Relaxed structures: Ba2ScSbO6

In Ba2ScSbO6, a fraction x of the Ba atoms was replaced by Sr. Every composition used one cell of 10 atoms with 2 of these sites, and the atoms and the lattice relaxed.

Ba2ScSbO6 (Fm-3m), relaxed in LDA (VASP):
{"group": "Fm-3m", "cell": {"a": 8.124}, "sites": [["Ba", "8c", 0.25, 0.25, 0.25], ["O", "24e", 0, 0, 0.2553], ["Sb", "4b", 0, 0, 0.5], ["Sc", "4a", 0, 0, 0]]}

Ba2ScSbO6 (Fm-3m), relaxed in vdW-DF3-opt1 (Quantum ESPRESSO):
{"group": "Fm-3m", "cell": {"a": 8.214}, "sites": [["Ba", "8c", 0.25, 0.25, 0.25], ["O", "24e", 0, 0, 0.2552], ["Sb", "4b", 0, 0, 0.5], ["Sc", "4a", 0, 0, 0]]}

Ba2ScSbO6 (Fm-3m), relaxed in r2SCAN+D3(BJ) (our DFT code):
{"group": "Fm-3m", "cell": {"a": 8.195}, "sites": [["Ba", "8c", 0.25, 0.25, 0.25], ["O", "24e", 0, 0, 0.2568], ["Sb", "4b", 0, 0, 0.5], ["Sc", "4a", 0, 0, 0]]}

BaSrScSbO6 (F-43m), relaxed in PBEsol (our DFT code):
{"group": "F-43m", "cell": {"a": 8.118}, "sites": [["Ba", "4d", 0.25, 0.25, 0.75], ["O", "24f", 0, 0, 0.2553], ["Sb", "4b", 0, 0, 0.5], ["Sc", "4a", 0, 0, 0], ["Sr", "4c", 0.25, 0.25, 0.25]]}

BaSrScSbO6 (F-43m), relaxed in LDA (VASP):
{"group": "F-43m", "cell": {"a": 8.06}, "sites": [["Ba", "4d", 0.25, 0.25, 0.75], ["O", "24f", 0, 0, 0.255], ["Sb", "4b", 0, 0, 0.5], ["Sc", "4a", 0, 0, 0], ["Sr", "4c", 0.25, 0.25, 0.25]]}

BaSrScSbO6 (F-43m), relaxed in vdW-DF3-opt1 (Quantum ESPRESSO):
{"group": "F-43m", "cell": {"a": 8.14}, "sites": [["Ba", "4d", 0.25, 0.25, 0.75], ["O", "24f", 0, 0, 0.2548], ["Sb", "4b", 0, 0, 0.5], ["Sc", "4a", 0, 0, 0], ["Sr", "4c", 0.25, 0.25, 0.25]]}

BaSrScSbO6 (F-43m), relaxed in r2SCAN+D3(BJ) (our DFT code):
{"group": "F-43m", "cell": {"a": 8.12}, "sites": [["Ba", "4d", 0.25, 0.25, 0.75], ["O", "24f", 0, 0, 0.2564], ["Sb", "4b", 0, 0, 0.5], ["Sc", "4a", 0, 0, 0], ["Sr", "4c", 0.25, 0.25, 0.25]]}

Sr2ScSbO6 (Fm-3m), unstable to distortion according to a learned potential, relaxed in PBEsol (our DFT code):
{"group": "Fm-3m", "cell": {"a": 8.047}, "sites": [["O", "24e", 0, 0, 0.255], ["Sb", "4b", 0, 0, 0.5], ["Sc", "4a", 0, 0, 0], ["Sr", "8c", 0.25, 0.25, 0.25]]}

Sr2ScSbO6 (Fm-3m), unstable to distortion according to a learned potential, relaxed in LDA (VASP):
{"group": "Fm-3m", "cell": {"a": 7.991}, "sites": [["O", "24e", 0, 0, 0.2546], ["Sb", "4b", 0, 0, 0.5], ["Sc", "4a", 0, 0, 0], ["Sr", "8c", 0.25, 0.25, 0.25]]}

Sr2ScSbO6 (Fm-3m), unstable to distortion according to a learned potential, relaxed in vdW-DF3-opt1 (Quantum ESPRESSO):
{"group": "Fm-3m", "cell": {"a": 8.059}, "sites": [["O", "24e", 0, 0, 0.2545], ["Sb", "4b", 0, 0, 0.5], ["Sc", "4a", 0, 0, 0], ["Sr", "8c", 0.25, 0.25, 0.25]]}

Sr2ScSbO6 (Fm-3m), unstable to distortion according to a learned potential, relaxed in r2SCAN+D3(BJ) (our DFT code):
{"group": "Fm-3m", "cell": {"a": 8.04}, "sites": [["O", "24e", 0, 0, 0.2559], ["Sb", "4b", 0, 0, 0.5], ["Sc", "4a", 0, 0, 0], ["Sr", "8c", 0.25, 0.25, 0.25]]}
